Relaxed structures from a DFT study of Ca on Al's site at the intrinsic stacking fault on (111) in Al (Fm-3m)

They can include metastable forms, forms that only their symmetry keeps from distorting, and reference structures, such as a clean host or a free molecule. Many lattices were held, and may come from another functional. Learned potentials proposed many of the starting structures, and made any amorphous part.

A periodic cell with the fault and a point defect at one site (131 Al and 1 Ca atoms), relaxed in r2SCAN:
132
Lattice="8.4618 -4.8854 0 0 9.7708 0 0 0 25.3872" pbc="T T T"
Al 5.639 -3.256 2.266
Al 8.46 -3.256 2.265
Al 4.233 -0.816 2.264
Al 7.05 -0.813 2.266
Al 2.823 1.63 2.265
Al 5.643 1.629 2.266
Al 1.41 4.074 2.264
Al 4.233 4.072 2.266
Al 7.049 4.07 2.264
Al 0 6.512 2.266
Al 2.821 6.512 2.266
Al 1.41 8.954 2.265
Al 5.639 -1.627 4.561
Al 8.458 -1.625 4.557
Al 1.41 0.814 4.558
Al 4.236 0.815 4.557
Al 7.051 0.814 4.57
Al 2.824 3.261 4.557
Al 5.643 3.258 4.561
Al 8.46 3.252 4.557
Al 1.41 5.698 4.561
Al 4.231 5.7 4.57
Al 7.046 5.701 4.557
Al 2.822 8.137 4.557
Al 4.229 -2.438 6.868
Al 7.042 -2.437 6.853
Al 2.83 -0.005 6.851
Al 5.636 -0.001 6.868
Al 4.24 2.448 6.853
Al 7.053 2.448 6.868
Al 1.41 2.453 6.851
Al 0.003 4.881 6.868
Al 2.817 4.881 6.868
Al 5.646 4.885 6.868
Al 8.453 4.88 6.851
Al 1.41 7.317 6.853
Al 8.424 -3.235 9.107
Al 2.859 1.65 9.107
Al 1.41 8.913 9.107
Al 5.618 -3.242 9.158
Al 4.204 -0.799 9.199
Al 7.027 -0.801 9.158
Al 5.665 1.643 9.158
Al 1.41 4.04 9.199
Al 4.256 4.084 9.158
Al 7.078 4.087 9.199
Al 0.001 6.486 9.158
Al 2.819 6.486 9.158
Al 5.602 -1.606 11.497
Al 8.364 -1.558 11.504
Al 7.051 0.814 11.499
Al 4.341 0.864 11.504
Al 8.449 3.137 11.504
Al 2.919 3.328 11.504
Al 5.68 3.28 11.497
Al 1.41 5.654 11.497
Al 4.231 5.7 11.499
Al 6.941 5.749 11.504
Al 2.833 8.022 11.504
Ca 1.41 0.814 11.571
Al 4.195 -0.793 13.817
Al 1.41 4.029 13.817
Al 7.088 4.092 13.817
Al 5.603 -3.229 13.86
Al 8.382 -3.211 13.941
Al 7.008 -0.795 13.86
Al 2.9 1.674 13.941
Al 5.679 1.656 13.86
Al 4.274 4.09 13.86
Al 0.005 6.467 13.86
Al 2.815 6.467 13.86
Al 1.41 8.865 13.941
Al 2.837 -1.639 16.173
Al 5.636 -1.625 16.169
Al 1.41 0.814 16.201
Al 4.248 0.805 16.173
Al 7.051 0.814 16.181
Al 8.446 3.247 16.173
Al -0.001 3.276 16.173
Al 2.821 3.276 16.173
Al 5.647 3.26 16.169
Al 1.41 5.693 16.169
Al 4.231 5.7 16.181
Al 7.035 5.691 16.173
Al 4.237 -2.446 18.476
Al 7.048 -2.441 18.461
Al 2.83 -0.005 18.469
Al 5.647 -0.004 18.476
Al 4.234 2.445 18.461
Al 7.045 2.44 18.476
Al 1.41 2.454 18.469
Al 0 4.893 18.476
Al 2.82 4.893 18.476
Al 5.635 4.881 18.476
Al 8.452 4.88 18.469
Al 1.41 7.324 18.461
Al 5.643 -3.256 20.769
Al 8.459 -3.255 20.763
Al 4.235 -0.817 20.773
Al 7.052 -0.816 20.769
Al 2.824 1.63 20.763
Al 5.639 1.629 20.769
Al 1.41 4.076 20.773
Al 4.23 4.069 20.769
Al 7.047 4.069 20.773
Al 0.001 6.515 20.769
Al 2.819 6.515 20.769
Al 1.41 8.953 20.763
Al 7.052 -4.071 23.065
Al 2.821 -1.628 23.065
Al 5.642 -1.629 23.062
Al 1.41 0.814 23.06
Al 4.231 0.814 23.065
Al 7.051 0.814 23.06
Al 0 3.257 23.065
Al 2.82 3.257 23.065
Al 5.64 3.256 23.062
Al 1.41 5.701 23.062
Al 4.231 5.7 23.06
Al 0 8.143 23.065
Al 4.232 -2.442 25.356
Al 7.05 -2.442 25.36
Al 2.823 -0.001 25.357
Al 5.641 -0.001 25.356
Al 1.41 2.445 25.357
Al 4.232 2.443 25.36
Al 7.051 2.443 25.356
Al 0.001 4.886 25.356
Al 2.82 4.886 25.356
Al 5.641 4.884 25.356
Al 8.46 4.884 25.357
Al 1.41 7.327 25.36

A periodic cell with the fault and a point defect at one site (131 Al and 1 Ca atoms), relaxed in r2SCAN:
132
Lattice="8.4618 -4.8854 0 0 9.7708 0 0 0 25.3872" pbc="T T T"
Al 5.641 -3.257 2.263
Al 8.456 -3.256 2.255
Al 4.232 -0.819 2.255
Al 7.05 -0.813 2.256
Al 2.821 1.628 2.255
Al 5.646 1.63 2.255
Al 1.407 4.075 2.255
Al 4.235 4.075 2.255
Al 7.053 4.072 2.256
Al 0 6.514 2.263
Al 2.821 6.512 2.256
Al 1.409 8.951 2.255
Al 1.401 0.809 4.544
Al 4.241 0.809 4.544
Al 2.821 3.268 4.544
Al 5.643 -1.626 4.559
Al 8.455 -1.625 4.551
Al 7.05 0.811 4.559
Al 5.648 3.261 4.551
Al 8.459 3.26 4.559
Al 1.414 5.7 4.559
Al 4.227 5.7 4.559
Al 7.053 5.696 4.559
Al 2.821 8.135 4.551
Al 2.821 -0.045 6.811
Al 1.371 2.465 6.811
Al 4.27 2.465 6.811
Al 7.034 -2.436 6.862
Al 0.012 0.007 6.884
Al 5.629 0.007 6.884
Al 8.447 0.011 6.862
Al 7.069 2.45 6.862
Al 2.821 4.872 6.884
Al 5.656 4.897 6.862
Al 1.408 7.31 6.862
Al 4.233 7.31 6.862
Al 5.641 -3.257 9.185
Al 8.36 -3.266 9.19
Al 4.289 -0.898 9.19
Al 7.059 -0.818 9.186
Al 5.743 1.62 9.19
Al 7.044 4.067 9.186
Al 1.367 4.163 9.19
Al 4.274 4.163 9.19
Al 0 6.514 9.185
Al 2.821 6.522 9.186
Al 1.352 8.873 9.19
Ca 2.821 1.628 9.251
Al 2.821 -1.597 11.505
Al 5.675 -1.647 11.531
Al 7.084 0.794 11.531
Al 0.027 3.241 11.505
Al 5.614 3.241 11.505
Al 8.428 3.239 11.531
Al 1.412 5.738 11.531
Al 4.23 5.738 11.531
Al 7.019 5.679 11.531
Al 1.336 0.771 11.61
Al 4.305 0.771 11.61
Al 2.821 3.343 11.61
Al 5.641 -3.257 13.864
Al 8.446 -3.253 13.859
Al 4.235 -0.83 13.859
Al 7.054 -0.816 13.857
Al 2.821 1.628 13.89
Al 5.657 1.633 13.859
Al 1.399 4.083 13.859
Al 4.243 4.083 13.859
Al 7.049 4.07 13.857
Al 0 6.514 13.864
Al 2.821 6.517 13.857
Al 1.406 8.941 13.859
Al 5.647 -1.631 16.173
Al 8.458 -1.627 16.166
Al 1.4 0.808 16.168
Al 4.241 0.808 16.168
Al 7.057 0.811 16.173
Al 2.821 3.269 16.168
Al 5.645 3.259 16.166
Al 8.456 3.254 16.173
Al 1.411 5.706 16.173
Al 4.23 5.706 16.173
Al 7.046 5.696 16.173
Al 2.821 8.138 16.166
Al 4.23 -2.443 18.46
Al 7.052 -2.442 18.46
Al 2.821 -0.003 18.456
Al 5.645 -0.002 18.464
Al 1.408 2.444 18.456
Al 4.233 2.444 18.456
Al 7.051 2.444 18.46
Al -0.001 4.885 18.46
Al 2.821 4.89 18.464
Al 5.642 4.885 18.46
Al 8.458 4.883 18.464
Al 1.411 7.328 18.46
Al 5.641 -3.257 20.757
Al 1.41 -0.814 20.76
Al 4.231 -0.814 20.76
Al 7.053 -0.815 20.758
Al 0 1.628 20.76
Al 2.821 1.628 20.757
Al 5.641 1.628 20.76
Al 1.411 4.071 20.76
Al 4.231 4.071 20.76
Al 7.05 4.07 20.758
Al 0 6.514 20.757
Al 2.821 6.516 20.758
Al 7.052 -4.071 23.051
Al 5.641 -1.628 23.051
Al 8.46 -1.628 23.053
Al 1.408 0.813 23.052
Al 4.233 0.813 23.052
Al 7.051 0.814 23.051
Al 2.821 3.259 23.052
Al 5.643 3.258 23.053
Al 1.41 5.7 23.051
Al 4.231 5.7 23.051
Al 0 8.142 23.051
Al 2.821 8.141 23.053
Al 7.05 -2.442 25.348
Al 2.821 -0.003 25.349
Al 5.642 -0.001 25.348
Al 8.46 0.001 25.348
Al 1.408 2.444 25.349
Al 4.233 2.444 25.349
Al 7.053 2.444 25.348
Al 2.821 4.887 25.348
Al 5.643 4.886 25.348
Al 8.461 4.885 25.348
Al 1.41 7.326 25.348
Al 4.231 7.326 25.348

A periodic cell with the fault and a point defect at one site (131 Al and 1 Ca atoms), relaxed in r2SCAN:
132
Lattice="8.4618 -4.8854 0 0 9.7708 0 0 0 25.3872" pbc="T T T"
Al 5.631 -3.251 2.242
Al 1.421 -0.821 2.232
Al 0 1.641 2.232
Al 2.831 1.634 2.242
Al 7.041 4.065 2.232
Al 0 6.502 2.242
Al 4.229 -0.817 2.255
Al 7.054 -0.814 2.255
Al 5.64 1.631 2.255
Al 1.407 4.071 2.255
Al 4.232 4.069 2.255
Al 2.822 6.516 2.255
Al 7.006 -4.045 4.488
Al 1.456 0.841 4.488
Al 0 8.089 4.488
Al 2.804 -1.619 4.581
Al 5.624 -1.615 4.556
Al 4.252 0.823 4.556
Al 7.048 0.792 4.556
Al 0 3.238 4.581
Al 2.838 3.271 4.556
Al 5.658 3.266 4.581
Al 1.413 5.678 4.556
Al 4.21 5.708 4.556
Al 4.232 -2.443 6.892
Al 7.003 -2.355 6.893
Ca 0 0 6.896
Al 2.921 -0.002 6.893
Al 5.641 0 6.896
Al 4.23 2.442 6.892
Al 7 2.357 6.893
Al 1.459 2.53 6.893
Al 0 4.887 6.892
Al 2.821 4.885 6.896
Al 5.541 4.884 6.893
Al 1.462 7.242 6.893
Al 5.665 -3.271 9.197
Al 4.255 -0.826 9.222
Al 7.049 -0.787 9.222
Al 2.797 1.615 9.197
Al 5.619 1.613 9.222
Al 1.412 4.098 9.222
Al 4.206 4.059 9.222
Al 0 6.541 9.197
Al 2.843 6.499 9.222
Al 1.462 -0.844 9.296
Al 0 1.688 9.296
Al 7 4.041 9.296
Al 2.832 -1.635 11.546
Al 5.641 -1.628 11.532
Al 4.231 0.814 11.532
Al 7.051 0.814 11.532
Al 0 3.27 11.546
Al 2.82 3.257 11.532
Al 5.63 3.25 11.546
Al 1.41 5.7 11.532
Al 4.231 5.699 11.532
Al 7.043 -4.066 11.557
Al 1.419 0.819 11.557
Al 0 8.133 11.557
Al 5.635 -3.253 13.856
Al 1.418 -0.819 13.86
Al 4.237 -0.814 13.859
Al 7.049 -0.809 13.859
Al 0 1.637 13.86
Al 2.827 1.632 13.856
Al 5.638 1.624 13.859
Al 1.413 4.076 13.859
Al 4.225 4.071 13.859
Al 7.044 4.067 13.86
Al 0 6.507 13.856
Al 2.823 6.509 13.859
Al 7.049 -4.07 16.157
Al 2.824 -1.631 16.163
Al 5.64 -1.628 16.16
Al 1.413 0.816 16.157
Al 4.231 0.815 16.16
Al 7.052 0.814 16.16
Al 0 3.261 16.163
Al 2.821 3.257 16.16
Al 5.637 3.255 16.163
Al 1.41 5.699 16.16
Al 4.23 5.7 16.16
Al 0 8.139 16.157
Al 4.231 -2.443 18.449
Al 0 0 18.45
Al 5.641 0 18.449
Al 4.231 2.442 18.449
Al 0 4.886 18.449
Al 2.821 4.885 18.449
Al 7.052 -2.442 18.451
Al 2.821 0 18.451
Al 1.41 2.443 18.451
Al 7.051 2.443 18.451
Al 5.641 4.885 18.451
Al 1.411 7.328 18.451
Al 5.639 -3.256 20.747
Al 1.413 -0.816 20.747
Al 4.23 -0.814 20.746
Al 7.052 -0.815 20.746
Al 0 1.631 20.747
Al 2.822 1.63 20.747
Al 5.641 1.629 20.746
Al 1.41 4.071 20.746
Al 4.231 4.071 20.746
Al 7.049 4.07 20.747
Al 0 6.512 20.747
Al 2.82 6.514 20.746
Al 7.048 -4.069 23.041
Al 2.822 -1.629 23.042
Al 5.64 -1.627 23.04
Al 1.414 0.816 23.041
Al 4.232 0.815 23.04
Al 7.051 0.813 23.04
Al 0 3.259 23.042
Al 2.822 3.258 23.04
Al 5.639 3.256 23.042
Al 1.411 5.698 23.04
Al 4.229 5.7 23.04
Al 0 8.138 23.041
Al 4.228 -2.441 25.336
Al 7.046 -2.438 25.334
Al 0 0 25.331
Al 2.827 0.002 25.334
Al 5.641 0 25.343
Al 1.415 2.448 25.334
Al 4.234 2.444 25.336
Al 7.05 2.436 25.334
Al 0 4.882 25.336
Al 2.821 4.885 25.343
Al 5.634 4.887 25.334
Al 1.412 7.321 25.334

A periodic cell with the fault and a point defect at one site (131 Al and 1 Ca atoms), relaxed in r2SCAN:
132
Lattice="8.4618 -4.8854 0 0 9.7708 0 0 0 25.3872" pbc="T T T"
Al 5.641 -3.257 2.281
Al 8.364 -3.257 2.281
Al 4.279 -0.899 2.281
Al 7.052 -0.814 2.281
Ca 2.821 1.628 2.275
Al 5.739 1.629 2.281
Al 7.051 4.071 2.281
Al 1.361 4.156 2.281
Al 4.28 4.156 2.281
Al 0 6.514 2.281
Al 2.821 6.514 2.281
Al 1.362 8.872 2.281
Al 2.821 -1.609 4.591
Al 5.66 -1.643 4.615
Al 7.073 0.805 4.615
Al 0.017 3.247 4.591
Al 5.624 3.247 4.591
Al 8.443 3.243 4.615
Al 1.407 5.723 4.615
Al 4.234 5.723 4.615
Al 7.03 5.69 4.615
Al 1.362 0.786 4.68
Al 4.279 0.786 4.68
Al 2.821 3.313 4.68
Al 7.053 -2.44 6.919
Al 2.821 -0.013 6.941
Al 5.651 -0.006 6.931
Al 8.46 -0.002 6.919
Al 1.399 2.449 6.941
Al 4.242 2.449 6.941
Al 7.05 2.445 6.919
Al 2.821 4.897 6.931
Al 5.643 4.883 6.919
Al 8.452 4.88 6.931
Al 1.413 7.328 6.919
Al 4.228 7.328 6.919
Al 5.641 -3.257 9.213
Al 8.455 -3.259 9.221
Al 4.236 -0.819 9.221
Al 7.055 -0.816 9.221
Al 2.821 1.628 9.227
Al 5.648 1.626 9.221
Al 1.409 4.078 9.221
Al 4.232 4.078 9.221
Al 7.048 4.069 9.221
Al 0 6.514 9.213
Al 2.821 6.518 9.221
Al 1.405 8.952 9.221
Al 5.644 -1.63 11.523
Al 8.46 -1.628 11.523
Al 1.405 0.811 11.523
Al 4.236 0.811 11.523
Al 7.054 0.813 11.523
Al 2.821 3.263 11.523
Al 5.643 3.258 11.523
Al 8.459 3.256 11.523
Al 1.41 5.703 11.523
Al 4.231 5.703 11.523
Al 7.049 5.698 11.523
Al 2.821 8.14 11.523
Al 5.641 -3.257 13.837
Al 1.411 -0.815 13.839
Al 4.23 -0.815 13.839
Al 7.05 -0.813 13.835
Al 0 1.63 13.839
Al 2.821 1.628 13.838
Al 5.641 1.63 13.839
Al 1.409 4.071 13.839
Al 4.232 4.071 13.839
Al 7.053 4.072 13.835
Al 0 6.514 13.837
Al 2.821 6.512 13.835
Al 7.052 -4.071 16.138
Al 5.641 -1.628 16.138
Al 8.459 -1.627 16.139
Al 1.408 0.813 16.14
Al 4.233 0.813 16.14
Al 7.051 0.814 16.138
Al 2.821 3.26 16.14
Al 5.644 3.259 16.139
Al 1.411 5.699 16.138
Al 4.231 5.699 16.138
Al 0 8.143 16.138
Al 2.821 8.139 16.139
Al 7.05 -2.442 18.428
Al 2.821 -0.005 18.429
Al 5.643 -0.001 18.43
Al 8.46 0.001 18.428
Al 1.406 2.445 18.429
Al 4.236 2.445 18.429
Al 7.053 2.443 18.428
Al 2.821 4.888 18.43
Al 5.643 4.887 18.428
Al 8.46 4.884 18.43
Al 1.41 7.326 18.428
Al 4.231 7.326 18.428
Al 5.641 -3.257 20.735
Al 8.454 -3.254 20.725
Al 4.232 -0.823 20.725
Al 7.049 -0.813 20.727
Al 2.821 1.628 20.721
Al 5.649 1.632 20.725
Al 1.404 4.076 20.725
Al 4.237 4.076 20.725
Al 7.054 4.073 20.727
Al 0 6.514 20.735
Al 2.821 6.511 20.727
Al 1.409 8.948 20.725
Al 5.642 -1.626 23.031
Al 8.451 -1.622 23.018
Al 1.399 0.808 23.009
Al 4.242 0.808 23.009
Al 7.05 0.812 23.031
Al 2.821 3.27 23.009
Al 5.652 3.263 23.018
Al 8.461 3.259 23.031
Al 1.413 5.699 23.031
Al 4.228 5.699 23.031
Al 7.053 5.697 23.031
Al 2.821 8.13 23.018
Al 7.03 -2.433 25.332
Al 2.821 -0.057 25.264
Al 8.442 0.014 25.332
Al 1.361 2.471 25.264
Al 4.28 2.471 25.264
Al 7.073 2.453 25.332
Al 5.661 4.899 25.332
Al 1.408 7.304 25.332
Al 4.233 7.304 25.332
Al 0.017 0.01 25.356
Al 5.624 0.01 25.356
Al 2.821 4.866 25.356

A periodic cell with the fault and a point defect at one site (131 Al and 1 Ca atoms), relaxed in r2SCAN:
132
Lattice="8.4618 -4.8854 0 0 9.7708 0 0 0 25.3872" pbc="T T T"
Al 5.656 -3.265 2.29
Al 4.252 -0.823 2.312
Al 7.048 -0.791 2.312
Al 2.806 1.62 2.29
Al 5.623 1.614 2.312
Al 1.414 4.094 2.312
Al 4.21 4.063 2.312
Al 0 6.531 2.29
Al 2.839 6.5 2.312
Al 1.461 -0.844 2.377
Al 0 1.687 2.377
Al 7.001 4.042 2.377
Al 7.04 -4.065 4.633
Al 2.831 -1.635 4.625
Al 5.64 -1.631 4.612
Al 1.421 0.821 4.633
Al 4.23 0.817 4.612
Al 7.055 0.814 4.612
Al 0 3.269 4.625
Al 2.822 3.254 4.612
Al 5.631 3.251 4.625
Al 1.407 5.699 4.612
Al 4.232 5.702 4.612
Al 0 8.129 4.633
Al 4.233 -2.444 6.92
Al 7.051 -2.436 6.921
Al 0 0 6.926
Al 2.827 -0.003 6.921
Al 5.641 0 6.913
Al 1.411 2.45 6.921
Al 4.229 2.441 6.92
Al 7.046 2.438 6.921
Al 0 4.888 6.92
Al 2.821 4.885 6.913
Al 5.635 4.883 6.921
Al 1.416 7.324 6.921
Al 5.64 -3.256 9.209
Al 1.415 -0.817 9.21
Al 4.233 -0.815 9.211
Al 7.051 -0.813 9.211
Al 0 1.634 9.21
Al 2.822 1.629 9.209
Al 5.64 1.627 9.211
Al 1.411 4.073 9.211
Al 4.229 4.071 9.211
Al 7.047 4.068 9.21
Al 0 6.513 9.209
Al 2.822 6.513 9.211
Al 7.049 -4.07 11.512
Al 2.822 -1.629 11.513
Al 5.643 -1.628 11.513
Al 1.412 0.815 11.512
Al 4.23 0.813 11.513
Al 7.051 0.815 11.513
Al 0 3.258 11.513
Al 2.819 3.257 11.513
Al 5.64 3.256 11.513
Al 1.411 5.701 11.513
Al 4.231 5.698 11.513
Al 0 8.14 11.512
Al 5.64 -3.256 13.825
Al 1.412 -0.815 13.826
Al 4.23 -0.813 13.825
Al 7.051 -0.815 13.825
Al 0 1.631 13.826
Al 2.822 1.629 13.825
Al 5.643 1.628 13.825
Al 1.411 4.07 13.825
Al 4.231 4.073 13.825
Al 7.049 4.07 13.826
Al 0 6.513 13.825
Al 2.819 6.514 13.825
Al 7.047 -4.068 16.128
Al 2.822 -1.629 16.129
Al 5.64 -1.627 16.127
Al 1.415 0.817 16.128
Al 4.233 0.815 16.127
Al 7.051 0.813 16.127
Al 0 3.258 16.129
Al 2.822 3.258 16.127
Al 5.64 3.256 16.129
Al 1.411 5.698 16.127
Al 4.229 5.7 16.127
Al 0 8.137 16.128
Al 4.229 -2.441 18.418
Al 7.046 -2.438 18.417
Al 0 0 18.412
Al 2.827 0.003 18.417
Al 5.641 0 18.425
Al 1.416 2.447 18.417
Al 4.233 2.444 18.418
Al 7.051 2.436 18.417
Al 0 4.883 18.418
Al 2.821 4.885 18.425
Al 5.635 4.888 18.417
Al 1.411 7.321 18.417
Al 5.631 -3.251 20.713
Al 1.421 -0.821 20.705
Al 4.23 -0.817 20.726
Al 7.055 -0.814 20.726
Al 0 1.641 20.705
Al 2.831 1.635 20.713
Al 5.64 1.631 20.726
Al 1.407 4.071 20.726
Al 4.232 4.068 20.726
Al 7.04 4.065 20.705
Al 0 6.502 20.713
Al 2.822 6.516 20.726
Al 7.001 -4.042 22.961
Al 2.806 -1.62 23.048
Al 5.623 -1.614 23.026
Al 1.461 0.844 22.961
Al 4.252 0.823 23.026
Al 7.048 0.791 23.026
Al 0 3.24 23.048
Al 2.839 3.271 23.026
Al 5.656 3.265 23.048
Al 1.414 5.677 23.026
Al 4.21 5.708 23.026
Al 0 8.084 22.961
Al 4.231 -2.443 25.363
Al 7.003 -2.359 25.363
Ca 0 0 25.363
Al 2.918 0 25.363
Al 5.641 0 25.363
Al 4.231 2.443 25.363
Al 7.003 2.359 25.363
Al 1.459 2.527 25.363
Al 0 4.885 25.363
Al 2.821 4.885 25.363
Al 5.544 4.885 25.363
Al 1.459 7.244 25.363
